Relaxed structures from a DFT study of these cases:
- bis(cyclopentadienyl)cobalt adsorbed on TiN(111), with a full layer of O in the places of the next N, and H on one O in three
- the reaction O-H* + CoCp2 → O-Co(C5H5)* + CpH (CoCp2 = bis(cyclopentadienyl)cobalt) on TiN(111), with a full layer of O in the places of the next N, and H on one O in three

They can include metastable forms and reference structures, such as a clean host or a free molecule. Learned potentials proposed many of the starting structures, and made any amorphous part.

A slab (C5CoH8N36O24Ti48, net moment 2.9 μB), relaxed in r2SCAN+rVV10 with the first 48 atoms held:
122
Lattice="10.3475 0 0 -5.1737 8.9612 0 0 0 30" pbc="T T F"
O 1.725 0 6
O 6.898 0 6
O -0.862 1.494 6
O 4.312 1.494 6
O 1.725 2.987 6
O 6.898 2.987 6
O -0.862 4.481 6
O 4.312 4.481 6
O -3.449 5.974 6
O 1.725 5.974 6
O -0.862 7.468 6
O 4.312 7.468 6
Ti 3.449 0 6.95
Ti 8.623 0 6.95
Ti 0.862 1.494 6.95
Ti 6.036 1.494 6.95
Ti -1.725 2.987 6.95
Ti 3.449 2.987 6.95
Ti 0.862 4.481 6.95
Ti 6.036 4.481 6.95
Ti -1.725 5.974 6.95
Ti 3.449 5.974 6.95
Ti -4.312 7.468 6.95
Ti 0.862 7.468 6.95
N 0 0 8.169
N 5.174 0 8.169
N 2.587 1.494 8.169
N 7.761 1.494 8.169
N 0 2.987 8.169
N 5.174 2.987 8.169
N -2.587 4.481 8.169
N 2.587 4.481 8.169
N 0 5.974 8.169
N 5.174 5.974 8.169
N -2.587 7.468 8.169
N 2.587 7.468 8.169
Ti 1.725 0 9.389
Ti 6.898 0 9.389
Ti -0.862 1.494 9.389
Ti 4.312 1.494 9.389
Ti 1.725 2.987 9.389
Ti 6.898 2.987 9.389
Ti -0.862 4.481 9.389
Ti 4.312 4.481 9.389
Ti -3.449 5.974 9.389
Ti 1.725 5.974 9.389
Ti -0.862 7.468 9.389
Ti 4.312 7.468 9.389
N 8.622 -0.001 10.61
N 0.859 1.496 10.615
N 6.035 1.495 10.615
N -1.721 2.985 10.615
N 3.457 2.983 10.612
N 0.862 4.48 10.608
N 6.036 4.475 10.614
N -1.731 5.979 10.612
N 3.449 5.976 10.609
N -4.31 7.467 10.615
N 0.864 7.468 10.609
N -1.73 8.958 10.613
Ti 0.001 0 11.841
Ti 2.582 1.497 11.845
Ti 7.76 1.495 11.841
Ti 0.011 3.005 11.843
Ti -2.581 4.478 11.845
Ti 2.593 4.465 11.817
Ti -0.015 5.972 11.817
Ti 5.169 5.965 11.835
Ti 2.589 7.471 11.84
Ti -0.005 8.953 11.832
Ti 5.179 2.984 11.851
Ti -2.592 7.471 11.851
N 1.727 5.978 13.034
N 4.311 1.514 13.073
N 9.48 1.484 13.08
N 1.713 2.976 13.06
N 6.884 2.99 13.072
N -0.866 4.464 13.059
N 4.315 4.472 13.07
N -3.432 5.984 13.074
N -0.87 7.467 13.07
N 4.304 7.478 13.057
N -3.44 8.95 13.073
N 1.737 8.958 13.057
Ti 6.074 1.429 14.246
Ti 0.885 4.521 14.179
Ti 3.5 5.966 14.24
Ti 0.829 7.506 14.244
Ti 5.962 7.468 14.249
Ti 3.483 0.081 14.254
Ti 0.889 1.417 14.254
Ti 3.358 3.017 14.259
Ti 8.543 2.972 14.255
Ti 6.088 4.55 14.256
Ti -1.656 5.909 14.256
Ti 3.437 8.937 14.333
O 2.582 1.504 15.27
O 7.76 1.485 15.27
O -2.574 4.481 15.271
O 2.545 4.536 15.315
O 0.07 5.968 15.307
O 5.173 5.967 15.265
O 2.55 7.407 15.309
O -0.007 8.958 15.264
O 5.167 8.957 15.271
O 0.003 2.993 15.376
O 5.169 2.989 15.386
O -2.58 7.466 15.385
H 0.031 3.042 16.338
H 5.178 2.961 16.348
H -2.595 7.463 16.347
Co 1.785 6.011 16.654
H -0.439 5.02 18.409
H 0.196 7.636 18.45
H 1.849 3.608 18.481
C 1.763 4.685 18.508
C 0.56 5.428 18.469
C 2.847 5.601 18.537
C 0.891 6.811 18.481
C 2.31 6.918 18.531
H 2.878 7.836 18.547
H 3.897 5.347 18.556
